Relaxed crystal structures

Ag2Mo3Te3O16 (C2), relaxed in r2SCAN:
{"group": "C2", "cell": {"a": 10.342, "b": 11.291, "c": 7.426, "beta": 127.8}, "sites": [["Ag", "2a", 0, 0, 0], ["Ag", "2b", 0, 0.4382, 0.5], ["Mo", "2a", 0, 0.5311, 0], ["Mo", "4c", 0.2258, 0.6935, 0.4706], ["Te", "2b", 0, 0.942, 0.5], ["Te", "4c", 0.2256, 0.7764, 1.0007], ["O", "4c", 0.0297, 0.6843, 0.8385], ["O", "4c", 0.0547, 0.4366, 0.8721], ["O", "4c", 0.0649, 0.2036, 0.3521], ["O", "4c", 0.1077, 0.9186, 0.8387], ["O", "4c", 0.161, 0.8304, 0.5577], ["O", "4c", 0.1973, 0.5911, 0.6166], ["O", "4c", 0.2141, 0.5794, 0.2598], ["O", "4c", 0.2323, 0.8232, 0.246]]}

DyMoO4Br (P-1), relaxed in r2SCAN:
{"group": "P-1", "cell": {"a": 6.895, "b": 7.209, "c": 10.859, "alpha": 103.78, "beta": 107.73, "gamma": 94.25}, "sites": [["Dy", "2i", 0.1171, 0.3406, 0.2334], ["Dy", "2i", 0.157, 0.1112, 0.7321], ["Mo", "2i", 0.2279, 0.8151, 0.1335], ["Mo", "2i", 0.2723, 0.5898, 0.6269], ["O", "2i", 0.0956, 0.0127, 0.1814], ["O", "2i", 0.134, 0.639, 0.1997], ["O", "2i", 0.1563, 0.7855, 0.702], ["O", "2i", 0.1611, 0.7326, 0.9589], ["O", "2i", 0.1679, 0.5065, 0.4503], ["O", "2i", 0.2246, 0.4043, 0.6983], ["O", "2i", 0.462, 0.3462, 0.3311], ["O", "2i", 0.5046, 0.1205, 0.7946], ["Br", "2i", 0.2391, 0.0005, 0.4799], ["Br", "2i", 0.3136, 0.284, 0.0195]]}

LiTl3Mo2O8 (P63mc), relaxed in r2SCAN:
{"group": "P6_3mc", "cell": {"a": 6.007, "c": 15.779}, "sites": [["Li", "2b", "1/3", "2/3", 0], ["Tl", "2a", 0, 0, 0.1021], ["Tl", "2a", 0, 0, 0.3575], ["Tl", "2b", "1/3", "2/3", 0.199], ["Mo", "2b", "1/3", "2/3", 0.5023], ["Mo", "2b", "1/3", "2/3", 0.7724], ["O", "2b", "1/3", "2/3", 0.391], ["O", "2b", "1/3", "2/3", 0.8824], ["O", "6c", 0.1711, 0.8289, 0.7366], ["O", "6c", 0.4932, 0.5068, 0.5421]]}

Hg2Mo2O7 (P-1), relaxed in r2SCAN:
{"group": "P-1", "cell": {"a": 7.075, "b": 7.173, "c": 8.173, "alpha": 64.68, "beta": 66.87, "gamma": 67.11}, "sites": [["Hg", "2i", 0.1259, 0.3249, 0.3792], ["Hg", "2i", 0.3172, 0.173, 0.6335], ["Mo", "2i", 0.2004, 0.6219, 0.8787], ["Mo", "2i", 0.3098, 0.8728, 0.1367], ["O", "2i", 0.0344, 0.5, 0.8364], ["O", "2i", 0.0963, 0.0955, 0.1646], ["O", "2i", 0.2031, 0.7855, 0.0094], ["O", "2i", 0.2685, 0.6836, 0.3548], ["O", "2i", 0.3234, 0.7524, 0.6536], ["O", "2i", 0.3991, 0.3923, 0.9458], ["O", "2i", 0.4692, 0.0455, 0.8487]]}

Ag2Mo2O7 (P-1), relaxed in r2SCAN:
{"group": "P-1", "cell": {"a": 7.017, "b": 7.072, "c": 9.041, "alpha": 46.51, "beta": 71.43, "gamma": 68.65}, "sites": [["Ag", "2i", -0.1257, 0.5003, 0.3823], ["Ag", "2i", 0.5744, 0.0652, 0.6086], ["Mo", "2i", 0.0827, 0.7689, 0.8561], ["Mo", "2i", 0.412, 0.7376, 0.1259], ["O", "2i", 0.0008, 0.5612, 0.8362], ["O", "2i", 0.1473, 0.0048, 0.1767], ["O", "2i", 0.2067, 0.7975, -0.0036], ["O", "2i", 0.3286, 0.4893, 0.3857], ["O", "2i", 0.2195, 0.9584, 0.6129], ["O", "2i", 0.3853, 0.446, 0.9259], ["O", "2i", 0.4402, 0.1243, 0.8348]]}
